Relaxed crystal structures

Pt2InS3 (P-3m1), relaxed in HSE06:
{"group": "P-3m1", "cell": {"a": 7.155, "c": 5.641}, "sites": [["Pt", "1a", 0, 0, 0], ["Pt", "3e", 0.5, 0, 0], ["In", "2d", "1/3", "2/3", 0.3755], ["S", "6i", 0.8299, 0.1701, 0.205]]}

Rh2PdIn2S2 (C2/m), relaxed in HSE06:
{"group": "C2/m", "cell": {"a": 9.773, "b": 5.67, "c": 5.699, "beta": 126.69}, "sites": [["In", "2a", 0, 0, 0], ["In", "2d", 0, 0.5, 0.5], ["Pd", "2b", 0, 0.5, 0], ["Rh", "4e", 0.25, 0.25, 0], ["S", "4i", 0.211, 0, 0.651]]}

Rh3InSnS2 (R-3m), no spin, relaxed in HSE06:
{"group": "R-3m", "cell": {"a": 5.575, "c": 13.709}, "sites": [["Sn", "3a", 0, 0, 0], ["In", "3b", 0, 0, 0.5], ["Rh", "9e", 0.5, 0, 0], ["S", "6c", 0, 0, 0.215]]}

Rh6In3SbS4 (P2/m), relaxed in HSE06:
{"group": "P2/m", "cell": {"a": 9.677, "b": 5.584, "c": 5.581, "beta": 125.3}, "sites": [["Sb", "1a", 0, 0, 0], ["In", "1e", 0.5, 0.5, 0], ["In", "1f", 0, 0.5, 0.5], ["In", "1g", 0.5, 0, 0.5], ["Rh", "1b", 0, 0.5, 0], ["Rh", "1d", 0.5, 0, 0], ["Rh", "4o", 0.2454, 0.2488, -0.0082], ["S", "2m", 0.2164, 0, 0.6405], ["S", "2n", 0.7136, 0.5, 0.6497]]}

Ir6In3SbS4 (P2/m), relaxed in HSE06:
{"group": "P2/m", "cell": {"a": 9.767, "b": 5.637, "c": 5.584, "beta": 125.59}, "sites": [["Sb", "1a", 0, 0, 0], ["In", "1e", 0.5, 0.5, 0], ["In", "1f", 0, 0.5, 0.5], ["In", "1g", 0.5, 0, 0.5], ["Ir", "1b", 0, 0.5, 0], ["Ir", "1d", 0.5, 0, 0], ["Ir", "4o", 0.2463, 0.2494, -0.0065], ["S", "2m", 0.2153, 0, 0.6393], ["S", "2n", 0.7129, 0.5, 0.6446]]}

Rh6In3AsS4 (P2), relaxed in HSE06:
{"group": "P2", "cell": {"a": 9.584, "b": 5.519, "c": 5.573, "beta": 124.92}, "sites": [["As", "1a", 0, 0, 0], ["In", "1c", 0.5, 0.5097, 0], ["In", "1b", 0, 0.5022, 0.5], ["In", "1d", 0.5, 0.0044, 0.5], ["Rh", "1a", 0, 0.4481, 0], ["Rh", "1c", 0.5, 0.9924, 0], ["Rh", "2e", 0.2574, 0.2653, -0.0054], ["Rh", "2e", 0.2243, 0.772, -0.0053], ["S", "2e", 0.2139, 0.004, 0.6423], ["S", "2e", 0.7166, 0.501, 0.6464]]}

Rh6In3BiS4 (P2/m), relaxed in HSE06:
{"group": "P2/m", "cell": {"a": 5.603, "b": 5.627, "c": 7.944, "beta": 90.58}, "sites": [["Rh", "1a", 0, 0, 0], ["Rh", "1h", 0.5, 0.5, 0.5], ["Rh", "4o", 0.2433, 0.2514, 0.7507], ["In", "1b", 0, 0.5, 0], ["In", "1d", 0.5, 0, 0], ["In", "1f", 0, 0.5, 0.5], ["Bi", "1g", 0.5, 0, 0.5], ["S", "2m", 0.0728, 0, 0.282], ["S", "2n", 0.4368, 0.5, 0.2138]]}

Rh6In3BiS4 (C2/c), no spin, relaxed in HSE06:
{"group": "C2/c", "cell": {"a": 11.2, "b": 11.266, "c": 9.759, "beta": 125.55}, "sites": [["Bi", "4e", 0, 0.875, 0.25], ["In", "4e", 0, 0.3752, 0.25], ["In", "8f", 0.2519, 0.1253, 0.2538], ["Rh", "4e", 0, 0.1268, 0.25], ["Rh", "4e", 0, 0.623, 0.25], ["Rh", "4a", 0, 0, 0], ["Rh", "4b", 0, 0.5, 0], ["Rh", "8f", 0.0033, 0.2509, 0.0039], ["S", "8f", 0.3244, 0.373, 0.4657], ["S", "8f", 0.3235, 0.8771, 0.4663]]}

Rh4Ir2In3SbS4 (P2), relaxed in HSE06:
{"group": "P2", "cell": {"a": 9.693, "b": 5.607, "c": 5.586, "beta": 125.3}, "sites": [["Sb", "1a", 0, 0, 0], ["In", "1c", 0.5, 0.5094, 0], ["In", "1b", 0, 0.5063, 0.5], ["In", "1d", 0.5, 0.0052, 0.5], ["Rh", "1a", 0, 0.4779, 0], ["Rh", "1c", 0.5, 1.0001, 0], ["Rh", "2e", 0.2535, 0.262, -0.007], ["Ir", "2e", 0.238, 0.7641, -0.0059], ["S", "2e", 0.2166, 0.0075, 0.6419], ["S", "2e", 0.7145, 0.5025, 0.6481]]}

Ir2PtIn2S2 (C2/m), relaxed in HSE06:
{"group": "C2/m", "cell": {"a": 9.658, "b": 5.715, "c": 5.703, "beta": 125.67}, "sites": [["Ir", "4e", 0.25, 0.25, 0], ["Pt", "2c", 0, 0, 0.5], ["In", "2a", 0, 0, 0], ["In", "2d", 0, 0.5, 0.5], ["S", "4i", 0.2895, 0, 0.7278]]}

Ir2PtIn2S2 (C2/m), relaxed in HSE06:
{"group": "C2/m", "cell": {"a": 9.818, "b": 17.009, "c": 5.638, "beta": 125.42}, "sites": [["In", "2a", 0, 0, 0], ["In", "4g", 0, 0.3328, 0], ["In", "2d", 0, 0.5, 0.5], ["In", "4h", 0, 0.1619, 0.5], ["Ir", "4g", 0, 0.1666, 0], ["Ir", "8j", 0.2503, 0.0833, 0.0008], ["Pt", "2b", 0, 0.5, 0], ["Pt", "4e", 0.25, 0.25, 0], ["S", "4i", 0.2154, 0, 0.6492], ["S", "8j", 0.2169, 0.3338, 0.6484]]}

Ir5PtIn3SnS4 (P2), relaxed in HSE06:
{"group": "P2", "cell": {"a": 9.745, "b": 5.672, "c": 5.646, "beta": 125.85}, "sites": [["Sn", "1a", 0, 0, 0], ["In", "1c", 0.5, 0.5005, 0], ["In", "1b", 0, 0.4998, 0.5], ["In", "1d", 0.5, 0.0009, 0.5], ["Ir", "1a", 0, 0.4846, 0], ["Pt", "1c", 0.5, 0.9927, 0], ["Ir", "2e", 0.2525, 0.2547, -0.0022], ["Ir", "2e", 0.2414, 0.7561, -0.0013], ["S", "2e", 0.2118, 0, 0.6444], ["S", "2e", 0.7132, 0.4994, 0.6469]]}

Ir5PtIn3GeS4 (P2), relaxed in HSE06:
{"group": "P2", "cell": {"a": 9.665, "b": 5.586, "c": 5.664, "beta": 125.54}, "sites": [["Ge", "1a", 0, 0, 0], ["In", "1c", 0.5, 0.5034, 0], ["In", "1b", 0, 0.5018, 0.5], ["In", "1d", 0.5, 0.0039, 0.5], ["Ir", "1a", 0, 0.4483, 0], ["Pt", "1c", 0.5, 0.9842, 0], ["Ir", "2e", 0.2588, 0.2648, -0.0003], ["Ir", "2e", 0.224, 0.7716, 0.0009], ["S", "2e", 0.2093, 0.0019, 0.6466], ["S", "2e", 0.7159, 0.5008, 0.6447]]}
